Relaxed structures from a DFT study of CH3NCH2 adsorbed on Cu(111)

They can include metastable forms and reference structures, such as a clean host or a free molecule. Learned potentials proposed many of the starting structures, and made any amorphous part.

A slab (C2Cu64H5N), relaxed in rev-vdW-DF2 with the first 32 atoms held:
72
Lattice="10.2041 0 0 -5.102 8.837 0 0 0 22.5" pbc="T T F"
Cu 1.276 0.736 6
Cu 3.826 0.736 6
Cu 6.378 0.736 6
Cu 8.929 0.736 6
Cu 0 2.946 6
Cu 2.551 2.946 6
Cu 5.102 2.946 6
Cu 7.653 2.946 6
Cu -1.276 5.155 6
Cu 1.275 5.155 6
Cu 3.826 5.155 6
Cu 6.378 5.155 6
Cu -2.551 7.364 6
Cu 0 7.364 6
Cu 2.551 7.364 6
Cu 5.102 7.364 6
Cu 0 0 8.083
Cu 2.551 0 8.083
Cu 5.102 0 8.083
Cu 7.653 0 8.083
Cu -1.276 2.209 8.083
Cu 1.275 2.209 8.083
Cu 3.826 2.209 8.083
Cu 6.378 2.209 8.083
Cu -2.551 4.418 8.083
Cu 0 4.418 8.083
Cu 2.551 4.418 8.083
Cu 5.102 4.418 8.083
Cu -3.827 6.628 8.083
Cu -1.276 6.628 8.083
Cu 1.276 6.628 8.083
Cu 3.826 6.628 8.083
Cu -0.035 1.497 10.137
Cu 7.622 1.495 10.136
Cu -1.308 3.702 10.146
Cu 1.24 3.7 10.143
Cu 3.79 3.702 10.142
Cu 6.349 3.702 10.138
Cu -2.582 5.906 10.139
Cu -0.035 5.91 10.143
Cu 2.516 5.91 10.148
Cu 5.068 5.91 10.15
Cu -3.86 8.12 10.14
Cu 1.242 8.117 10.14
Cu 3.792 8.121 10.147
Cu 2.539 1.482 10.186
Cu 5.048 1.482 10.182
Cu -1.309 8.144 10.185
Cu 1.205 0.758 12.175
Cu 6.368 0.754 12.173
Cu 8.888 0.762 12.212
Cu -0.043 2.97 12.208
Cu 2.503 2.991 12.195
Cu 5.072 2.997 12.173
Cu 7.614 2.97 12.207
Cu -1.315 5.176 12.21
Cu 1.234 5.178 12.214
Cu 3.784 5.184 12.213
Cu 6.338 5.178 12.213
Cu -2.607 7.364 12.174
Cu -0.027 7.371 12.194
Cu 2.515 7.385 12.211
Cu 5.056 7.386 12.209
Cu 3.787 0.759 12.413
N 3.815 0.774 14.48
H 5.595 1.776 14.662
H 1.765 0.637 14.884
H -2.47 7.929 14.881
C 2.703 0.147 15.19
C 4.75 1.299 15.171
H 2.825 0.213 16.284
H 4.728 1.285 16.271

A slab (C2Cu64H5N), relaxed in rev-vdW-DF2 with the first 32 atoms held:
72
Lattice="10.2041 0 0 -5.102 8.837 0 0 0 22.5" pbc="T T F"
Cu 1.276 0.736 6
Cu 3.826 0.736 6
Cu 6.378 0.736 6
Cu 8.929 0.736 6
Cu 0 2.946 6
Cu 2.551 2.946 6
Cu 5.102 2.946 6
Cu 7.653 2.946 6
Cu -1.276 5.155 6
Cu 1.275 5.155 6
Cu 3.826 5.155 6
Cu 6.378 5.155 6
Cu -2.551 7.364 6
Cu 0 7.364 6
Cu 2.551 7.364 6
Cu 5.102 7.364 6
Cu 0 0 8.083
Cu 2.551 0 8.083
Cu 5.102 0 8.083
Cu 7.653 0 8.083
Cu -1.276 2.209 8.083
Cu 1.275 2.209 8.083
Cu 3.826 2.209 8.083
Cu 6.378 2.209 8.083
Cu -2.551 4.418 8.083
Cu 0 4.418 8.083
Cu 2.551 4.418 8.083
Cu 5.102 4.418 8.083
Cu -3.827 6.628 8.083
Cu -1.276 6.628 8.083
Cu 1.276 6.628 8.083
Cu 3.826 6.628 8.083
Cu -0.034 1.494 10.143
Cu 2.518 1.494 10.143
Cu -1.304 3.701 10.139
Cu 1.242 3.7 10.146
Cu 3.788 3.7 10.137
Cu 6.344 3.702 10.14
Cu -2.584 5.911 10.15
Cu -0.031 5.907 10.139
Cu 2.516 5.907 10.136
Cu 5.067 5.911 10.147
Cu -3.86 8.121 10.148
Cu -1.31 8.121 10.143
Cu 3.796 8.121 10.14
Cu 5.088 1.479 10.185
Cu 7.599 1.48 10.185
Cu 1.24 8.143 10.182
Cu 1.235 0.761 12.214
Cu 3.764 0.755 12.195
Cu 8.91 0.756 12.194
Cu -0.038 2.97 12.211
Cu 2.508 2.97 12.208
Cu 5.048 2.996 12.174
Cu 7.625 2.995 12.176
Cu -1.315 5.178 12.214
Cu 1.236 5.177 12.207
Cu 3.784 5.177 12.212
Cu 6.336 5.184 12.209
Cu -2.597 7.386 12.214
Cu -0.058 7.366 12.176
Cu 2.532 7.362 12.17
Cu 5.066 7.385 12.211
Cu 6.338 0.76 12.413
N 6.347 0.73 14.481
H 1.435 7.533 14.665
H 5.294 2.494 14.883
H 7.057 2.659 14.88
C 6.23 2.001 15.19
C 1.348 8.499 15.173
H 6.245 1.865 16.284
H 1.351 8.527 16.273

A slab (C2Cu64H5N), relaxed in rev-vdW-DF2 with the first 32 atoms held:
72
Lattice="10.2041 0 0 -5.102 8.837 0 0 0 22.5" pbc="T T F"
Cu 1.276 0.736 6
Cu 3.826 0.736 6
Cu 6.378 0.736 6
Cu 8.929 0.736 6
Cu 0 2.946 6
Cu 2.551 2.946 6
Cu 5.102 2.946 6
Cu 7.653 2.946 6
Cu -1.276 5.155 6
Cu 1.275 5.155 6
Cu 3.826 5.155 6
Cu 6.378 5.155 6
Cu -2.551 7.364 6
Cu 0 7.364 6
Cu 2.551 7.364 6
Cu 5.102 7.364 6
Cu 0 0 8.083
Cu 2.551 0 8.083
Cu 5.102 0 8.083
Cu 7.653 0 8.083
Cu -1.276 2.209 8.083
Cu 1.275 2.209 8.083
Cu 3.826 2.209 8.083
Cu 6.378 2.209 8.083
Cu -2.551 4.418 8.083
Cu 0 4.418 8.083
Cu 2.551 4.418 8.083
Cu 5.102 4.418 8.083
Cu -3.827 6.628 8.083
Cu -1.276 6.628 8.083
Cu 1.276 6.628 8.083
Cu 3.826 6.628 8.083
Cu -0.033 1.493 10.149
Cu 2.516 1.494 10.143
Cu 7.622 1.494 10.141
Cu -1.31 3.703 10.144
Cu 1.243 3.703 10.143
Cu -2.579 5.911 10.138
Cu -0.034 5.909 10.145
Cu 2.513 5.91 10.137
Cu 5.068 5.911 10.139
Cu -3.86 8.12 10.15
Cu -1.307 8.117 10.139
Cu 1.241 8.117 10.137
Cu 3.792 8.12 10.148
Cu 5.067 1.516 10.183
Cu 3.812 3.689 10.185
Cu 6.323 3.689 10.184
Cu 3.766 0.738 12.174
Cu 6.357 0.737 12.175
Cu 1.229 0.759 12.215
Cu 8.893 0.758 12.213
Cu -0.041 2.971 12.214
Cu 2.489 2.964 12.195
Cu 7.634 2.965 12.194
Cu -1.314 5.179 12.209
Cu 1.233 5.179 12.207
Cu 3.774 5.207 12.174
Cu 6.349 5.206 12.172
Cu -2.591 7.387 12.214
Cu -0.04 7.385 12.204
Cu 2.509 7.387 12.213
Cu 5.06 7.393 12.213
Cu 5.063 2.967 12.414
N 5.057 2.993 14.482
H 5.086 5.035 14.672
H 4.145 1.149 14.871
H 5.916 1.126 14.879
C 5.037 1.714 15.186
C 5.07 4.063 15.178
H 5.033 1.847 16.28
H 5.067 4.032 16.277

A slab (C2Cu64H5N), relaxed in rev-vdW-DF2 with the first 32 atoms held:
72
Lattice="10.2041 0 0 -5.102 8.837 0 0 0 22.5" pbc="T T F"
Cu 1.276 0.736 6
Cu 3.826 0.736 6
Cu 6.378 0.736 6
Cu 8.929 0.736 6
Cu 0 2.946 6
Cu 2.551 2.946 6
Cu 5.102 2.946 6
Cu 7.653 2.946 6
Cu -1.276 5.155 6
Cu 1.275 5.155 6
Cu 3.826 5.155 6
Cu 6.378 5.155 6
Cu -2.551 7.364 6
Cu 0 7.364 6
Cu 2.551 7.364 6
Cu 5.102 7.364 6
Cu 0 0 8.083
Cu 2.551 0 8.083
Cu 5.102 0 8.083
Cu 7.653 0 8.083
Cu -1.276 2.209 8.083
Cu 1.275 2.209 8.083
Cu 3.826 2.209 8.083
Cu 6.378 2.209 8.083
Cu -2.551 4.418 8.083
Cu 0 4.418 8.083
Cu 2.551 4.418 8.083
Cu 5.102 4.418 8.083
Cu -3.827 6.628 8.083
Cu -1.276 6.628 8.083
Cu 1.276 6.628 8.083
Cu 3.826 6.628 8.083
Cu -0.035 1.491 10.143
Cu 2.515 1.493 10.142
Cu 5.073 1.492 10.138
Cu 7.621 1.494 10.145
Cu -1.31 3.702 10.144
Cu 1.241 3.701 10.149
Cu 3.793 3.702 10.15
Cu 6.347 3.697 10.138
Cu -0.034 5.908 10.141
Cu 2.517 5.912 10.148
Cu 5.068 5.911 10.139
Cu 1.243 8.123 10.138
Cu 3.792 8.125 10.137
Cu -2.585 5.935 10.184
Cu -3.84 8.11 10.185
Cu -1.33 8.11 10.182
Cu 1.228 0.782 12.194
Cu 3.795 0.789 12.172
Cu 6.34 0.762 12.204
Cu 8.886 0.762 12.207
Cu -0.042 2.97 12.214
Cu 2.509 2.975 12.215
Cu 5.062 2.969 12.214
Cu 7.613 2.968 12.209
Cu -1.302 5.163 12.195
Cu 1.239 5.177 12.213
Cu 3.781 5.178 12.213
Cu 6.319 5.155 12.171
Cu -0.011 7.383 12.175
Cu 2.51 7.39 12.213
Cu 5.031 7.385 12.176
Cu -2.589 7.389 12.414
N -2.609 7.382 14.483
H 5.893 6.254 14.679
H 3.552 0.31 14.865
H -0.573 7.67 14.877
C -3.5 6.793 15.181
C -1.543 8.092 15.183
H -3.472 6.813 16.281
H -1.655 8.026 16.278

A slab (C2Cu64H5N), relaxed in rev-vdW-DF2 with the first 32 atoms held:
72
Lattice="10.2041 0 0 -5.102 8.837 0 0 0 22.5" pbc="T T F"
Cu 1.276 0.736 6
Cu 3.826 0.736 6
Cu 6.378 0.736 6
Cu 8.929 0.736 6
Cu 0 2.946 6
Cu 2.551 2.946 6
Cu 5.102 2.946 6
Cu 7.653 2.946 6
Cu -1.276 5.155 6
Cu 1.275 5.155 6
Cu 3.826 5.155 6
Cu 6.378 5.155 6
Cu -2.551 7.364 6
Cu 0 7.364 6
Cu 2.551 7.364 6
Cu 5.102 7.364 6
Cu 0 0 8.083
Cu 2.551 0 8.083
Cu 5.102 0 8.083
Cu 7.653 0 8.083
Cu -1.276 2.209 8.083
Cu 1.275 2.209 8.083
Cu 3.826 2.209 8.083
Cu 6.378 2.209 8.083
Cu -2.551 4.418 8.083
Cu 0 4.418 8.083
Cu 2.551 4.418 8.083
Cu 5.102 4.418 8.083
Cu -3.827 6.628 8.083
Cu -1.276 6.628 8.083
Cu 1.276 6.628 8.083
Cu 3.826 6.628 8.083
Cu -0.021 1.493 10.147
Cu 7.622 1.492 10.149
Cu -1.304 3.697 10.14
Cu -2.575 5.902 10.136
Cu -0.032 5.904 10.14
Cu 2.519 5.91 10.134
Cu 5.083 5.911 10.138
Cu -3.845 8.121 10.144
Cu -1.307 8.127 10.147
Cu 1.239 8.123 10.141
Cu 3.8 8.123 10.149
Cu 2.541 1.496 10.182
Cu 5.059 1.501 10.174
Cu 1.279 3.68 10.184
Cu 3.798 3.691 10.171
Cu 6.321 3.687 10.183
Cu 1.224 0.745 12.187
Cu 6.359 0.75 12.188
Cu 8.894 0.768 12.217
Cu -0.038 2.969 12.207
Cu 7.624 2.97 12.207
Cu -1.31 5.167 12.21
Cu 1.231 5.196 12.2
Cu 6.357 5.201 12.201
Cu 3.795 5.262 12.155
Cu -2.597 7.353 12.197
Cu -0.022 7.354 12.2
Cu 2.513 7.403 12.208
Cu 5.07 7.405 12.21
Cu 3.8 0.64 12.267
Cu 2.502 3.013 12.329
Cu 5.082 3.037 12.314
N 3.799 2.791 13.815
C 3.834 1.379 14.125
H 2.94 1.024 14.669
H 4.749 1.072 14.663
H 3.778 4.716 14.689
C 3.804 3.658 14.998
H 2.922 3.453 15.632
H 4.714 3.488 15.602
